Relaxed structures: I41/amd Sn(101) on Cmcm Hf3AlN(010)

3 cells of Sn(101) on 2 of Hf3AlN(010), with [10-1] along [100]; the film is strained by +0.9% and −0.9% in the plane and +0.3% along its normal. The learned potential PET-MAD placed the film on the substrate, for up to three pairs of terminations. DFT then relaxed up to 6 Å on each side of the interface, with the rest of the substrate held and the rest of the film rigid, and the same atoms of each slab alone.

The interface (Al12Hf36N12Sn30), relaxed in r2SCAN+rVV10:
90
Lattice="-6.5896 0 0 -3.2948 -8.834 0 0 0 43.2" pbc="T T F"
Al -6.59 -2.212 7.082
Al -3.295 -2.212 7.082
Al -8.241 -6.622 7.328
Al -4.946 -6.622 7.328
Hf -4.945 -3.995 8.607
Hf -1.65 -3.995 8.607
Hf -4.945 -0.424 8.603
Hf -1.651 -0.424 8.603
Hf -6.591 -6.626 9.605
Hf -3.296 -6.626 9.605
N -6.593 -4.401 10.04
N -3.298 -4.401 10.04
N -6.591 -0.021 10.036
N -3.296 -0.021 10.036
Hf -6.589 -2.209 10.576
Hf -3.294 -2.209 10.576
Hf -8.239 -8.473 11.516
Hf -4.944 -8.473 11.516
Hf -8.238 -4.777 11.518
Hf -4.943 -4.777 11.518
Al -6.59 -6.625 12.933
Al -3.295 -6.625 12.933
Al -4.942 -2.208 12.862
Al -1.647 -2.208 12.862
Hf -6.59 -4.045 14.273
Hf -3.295 -4.045 14.273
Hf -6.59 -0.372 14.273
Hf -3.295 -0.372 14.273
Hf -8.237 -6.625 15.237
Hf -4.942 -6.625 15.237
N -4.942 -4.417 15.729
N -1.647 -4.417 15.729
N -4.942 0 15.729
N -1.647 0 15.729
Hf -4.942 -2.208 16.221
Hf -1.647 -2.208 16.221
Hf -6.59 -8.462 17.185
Hf -3.295 -8.462 17.185
Hf -6.59 -4.789 17.185
Hf -3.295 -4.789 17.185
Al -8.242 -6.625 18.53
Al -4.939 -6.625 18.539
Al -6.59 -2.208 18.502
Al -3.297 -2.207 18.501
Hf -4.943 -3.999 19.963
Hf -1.65 -3.997 19.966
Hf -4.946 -0.415 19.967
Hf -1.651 -0.417 19.962
Hf -6.606 -6.625 20.745
Hf -3.283 -6.625 20.759
N -6.594 -8.805 21.389
N -3.298 -8.809 21.402
N -6.592 -4.443 21.389
N -3.297 -4.438 21.404
Hf -6.591 -2.206 22.029
Hf -3.298 -2.205 22.028
Hf -8.237 -8.28 22.799
Hf -4.953 -8.26 22.769
Hf -8.232 -4.967 22.791
Hf -4.954 -4.992 22.769
Sn -3.313 -6.626 24.807
Sn -6.603 -6.623 24.919
Sn -6.513 -3.596 24.866
Sn -3.242 -0.821 24.86
Sn -3.404 -3.642 24.986
Sn -6.74 -0.772 25
Sn -1.601 -3.732 27.397
Sn -4.905 -0.72 27.399
Sn -4.913 -6.647 27.456
Sn -8.502 -6.64 28.044
Sn -5.176 -3.692 27.976
Sn -1.889 -0.762 27.983
Sn -6.371 -6.601 30.15
Sn -3.076 -3.656 30.15
Sn -6.371 -0.712 30.15
Sn -3.413 -6.602 30.785
Sn -6.708 -3.657 30.785
Sn -3.413 -0.712 30.785
Sn -7.923 -6.605 33.092
Sn -4.628 -3.66 33.092
Sn -1.334 -0.715 33.092
Sn -4.914 -6.603 33.51
Sn -1.619 -3.658 33.51
Sn -4.914 -0.714 33.51
Sn -2.9 -6.601 35.79
Sn -6.195 -3.656 35.79
Sn -2.9 -0.711 35.79
Sn -6.526 -6.6 36.134
Sn -3.231 -3.655 36.134
Sn -6.526 -0.711 36.134

The strained slab of I41/amd Sn(101) alone (Sn30), relaxed in r2SCAN+rVV10:
30
Lattice="-6.5896 0 0 -3.2948 -8.834 0 0 0 25.6" pbc="T T F"
Sn -3.282 -6.626 7.334
Sn -6.577 -3.681 7.334
Sn -3.282 -0.737 7.334
Sn -6.938 -6.632 7.444
Sn -3.644 -3.688 7.444
Sn -0.349 -0.743 7.444
Sn -5.064 -6.602 9.78
Sn -1.769 -3.657 9.78
Sn -5.064 -0.713 9.78
Sn -8.57 -6.612 10.239
Sn -5.275 -3.667 10.239
Sn -1.98 -0.723 10.239
Sn -6.498 -6.623 12.473
Sn -3.203 -3.678 12.473
Sn -6.498 -0.733 12.473
Sn -3.54 -6.623 13.108
Sn -6.835 -3.679 13.108
Sn -3.54 -0.734 13.108
Sn -8.05 -6.626 15.415
Sn -4.756 -3.682 15.415
Sn -1.461 -0.737 15.415
Sn -5.041 -6.625 15.832
Sn -1.746 -3.68 15.832
Sn -5.041 -0.735 15.832
Sn -3.027 -6.622 18.113
Sn -6.322 -3.677 18.113
Sn -3.027 -0.733 18.113
Sn -6.653 -6.622 18.457
Sn -3.358 -3.677 18.457
Sn -6.653 -0.732 18.457

The interface (Al12Hf36N12Sn30), relaxed in r2SCAN+rVV10:
90
Lattice="-6.5896 0 0 -3.2948 -8.834 0 0 0 43.2" pbc="T T F"
Al -6.588 -2.208 6.599
Al -3.293 -2.208 6.599
Hf -4.946 -3.995 8.137
Hf -1.651 -3.995 8.137
Hf -4.945 -0.42 8.137
Hf -1.65 -0.42 8.137
Hf -6.593 -6.626 9.125
Hf -3.298 -6.626 9.125
N -6.592 -4.394 9.582
N -3.297 -4.394 9.582
N -6.592 -0.027 9.586
N -3.297 -0.027 9.586
Hf -6.589 -2.21 10.096
Hf -3.294 -2.21 10.096
Hf -8.238 -8.468 11.036
Hf -4.943 -8.468 11.036
Hf -8.238 -4.784 11.033
Hf -4.943 -4.784 11.033
Al -4.942 -2.208 12.388
Al -1.647 -2.208 12.388
Al -6.59 -6.625 12.458
Al -3.295 -6.625 12.458
Hf -6.59 -4.045 13.798
Hf -3.295 -4.045 13.798
Hf -6.59 -0.372 13.798
Hf -3.295 -0.372 13.798
Hf -8.237 -6.625 14.762
Hf -4.942 -6.625 14.762
N -4.942 -4.417 15.254
N -1.647 -4.417 15.254
N -4.942 0 15.254
N -1.647 0 15.254
Hf -4.942 -2.208 15.747
Hf -1.647 -2.208 15.747
Hf -6.59 -8.462 16.71
Hf -3.295 -8.462 16.71
Hf -6.59 -4.789 16.71
Hf -3.295 -4.789 16.71
Al -8.238 -6.627 18.097
Al -4.941 -6.626 18.096
Al -6.59 -2.205 18.059
Al -3.296 -2.206 18.058
Hf -4.945 -4.053 19.443
Hf -1.648 -4.056 19.448
Hf -4.942 -0.36 19.465
Hf -1.649 -0.363 19.453
Hf -6.588 -6.623 20.376
Hf -3.296 -6.627 20.377
N -6.587 -8.812 20.938
N -3.291 -8.814 20.943
N -6.59 -4.43 20.923
N -3.303 -4.438 20.922
Hf -6.591 -2.208 21.345
Hf -3.298 -2.212 21.333
Hf -8.243 -4.871 22.345
Hf -4.945 -4.84 22.343
Hf -8.221 -8.376 22.376
Hf -4.94 -8.397 22.351
Sn -4.937 -2.187 23.837
Sn -1.684 -2.214 23.81
Al -6.49 -6.625 23.928
Al -3.43 -6.585 24.019
Sn -8.197 -4.744 25.385
Sn -8.262 -8.361 25.5
Sn -4.871 -8.642 25.581
Sn -5.104 -4.542 25.598
Sn -6.531 -7.103 27.761
Sn -6.529 -1.112 27.825
Sn -3.186 -4.122 27.876
Sn -6.769 -4.068 28.39
Sn -3.577 -1.195 28.524
Sn -3.56 -7.018 28.609
Sn -7.95 -7.028 30.63
Sn -4.655 -4.083 30.63
Sn -1.36 -1.139 30.63
Sn -4.992 -7.029 31.265
Sn -1.697 -4.084 31.265
Sn -4.992 -1.139 31.265
Sn -2.913 -7.032 33.572
Sn -6.208 -4.087 33.572
Sn -2.913 -1.142 33.572
Sn -6.493 -7.03 33.99
Sn -3.198 -4.085 33.99
Sn -6.493 -1.141 33.99
Sn -4.479 -7.027 36.27
Sn -7.774 -4.083 36.27
Sn -4.479 -1.138 36.27
Sn -8.105 -7.027 36.614
Sn -4.81 -4.082 36.614
Sn -1.515 -1.138 36.614

The interface (Al12Hf36N12Sn30), relaxed in r2SCAN+rVV10:
90
Lattice="-6.5896 0 0 -3.2948 -8.834 0 0 0 43.2" pbc="T T F"
Hf -6.588 -3.854 7.131
Hf -3.294 -3.854 7.131
Hf -6.589 -0.563 7.134
Hf -3.294 -0.563 7.134
Hf -8.237 -6.625 7.945
Hf -4.942 -6.625 7.945
N -4.943 -4.366 8.495
N -1.648 -4.366 8.495
N -4.942 -0.051 8.499
N -1.647 -0.051 8.499
Hf -4.939 -2.209 9.13
Hf -1.644 -2.209 9.13
Hf -6.588 -8.436 9.945
Hf -3.293 -8.436 9.945
Hf -6.588 -4.816 9.94
Hf -3.294 -4.816 9.94
Al -8.235 -6.624 11.379
Al -4.94 -6.624 11.379
Al -6.586 -2.21 11.377
Al -3.291 -2.21 11.377
Hf -4.942 -4.045 12.715
Hf -1.647 -4.045 12.715
Hf -4.942 -0.372 12.715
Hf -1.647 -0.372 12.715
Hf -6.59 -6.625 13.678
Hf -3.295 -6.625 13.678
N -6.59 -4.417 14.171
N -3.295 -4.417 14.171
N -3.295 0 14.171
N 0 0 14.171
Hf -6.59 -2.208 14.664
Hf -3.295 -2.208 14.664
Hf -8.237 -8.462 15.627
Hf -4.942 -8.462 15.627
Hf -8.237 -4.789 15.627
Hf -4.942 -4.789 15.627
Al -6.59 -6.625 17.038
Al -3.295 -6.625 17.038
Al -4.942 -2.208 16.967
Al -1.647 -2.208 16.967
Hf -6.581 -4.04 18.371
Hf -3.312 -4.043 18.392
Hf -6.578 -0.37 18.387
Hf -3.308 -0.378 18.371
Hf -8.236 -6.626 19.316
Hf -4.949 -6.618 19.314
N -4.924 -8.816 19.812
N -1.672 -4.431 19.819
N -4.938 -4.408 19.871
N -4.954 -0.008 19.866
Hf -1.646 -2.207 20.241
Hf -4.947 -2.204 20.434
Hf -6.563 -8.452 21.23
Hf -6.624 -4.794 21.234
Hf -3.32 -8.355 21.301
Hf -3.28 -4.888 21.319
Al -2.98 -2.302 22.636
Al -6.912 -2.061 22.673
Al -8.048 -6.663 22.804
Al -5.113 -6.634 22.802
Sn -5.128 -3.882 23.686
Sn -4.711 -0.479 23.767
Sn -2.398 -4.859 24.571
Sn -3.969 -8.266 24.725
Sn -1.822 -2.081 25.28
Sn -6.31 -6.154 25.454
Sn -3.766 -5.339 27.242
Sn -6.887 -8.235 27.551
Sn -3.699 -2.369 27.6
Sn -6.61 -2.327 27.563
Sn -3.91 -8.221 27.895
Sn -7.427 -5.149 28.074
Sn -8.52 -8.129 30.113
Sn -5.226 -5.184 30.113
Sn -1.931 -2.239 30.113
Sn -5.563 -8.129 30.749
Sn -2.268 -5.185 30.749
Sn -5.563 -2.24 30.749
Sn -3.483 -8.132 33.056
Sn -6.778 -5.187 33.056
Sn -3.483 -2.243 33.056
Sn -7.064 -8.131 33.473
Sn -3.769 -5.186 33.473
Sn -7.064 -2.241 33.473
Sn -5.05 -8.128 35.754
Sn -8.345 -5.183 35.754
Sn -5.05 -2.239 35.754
Sn -8.675 -8.127 36.098
Sn -5.38 -5.183 36.098
Sn -2.085 -2.238 36.098
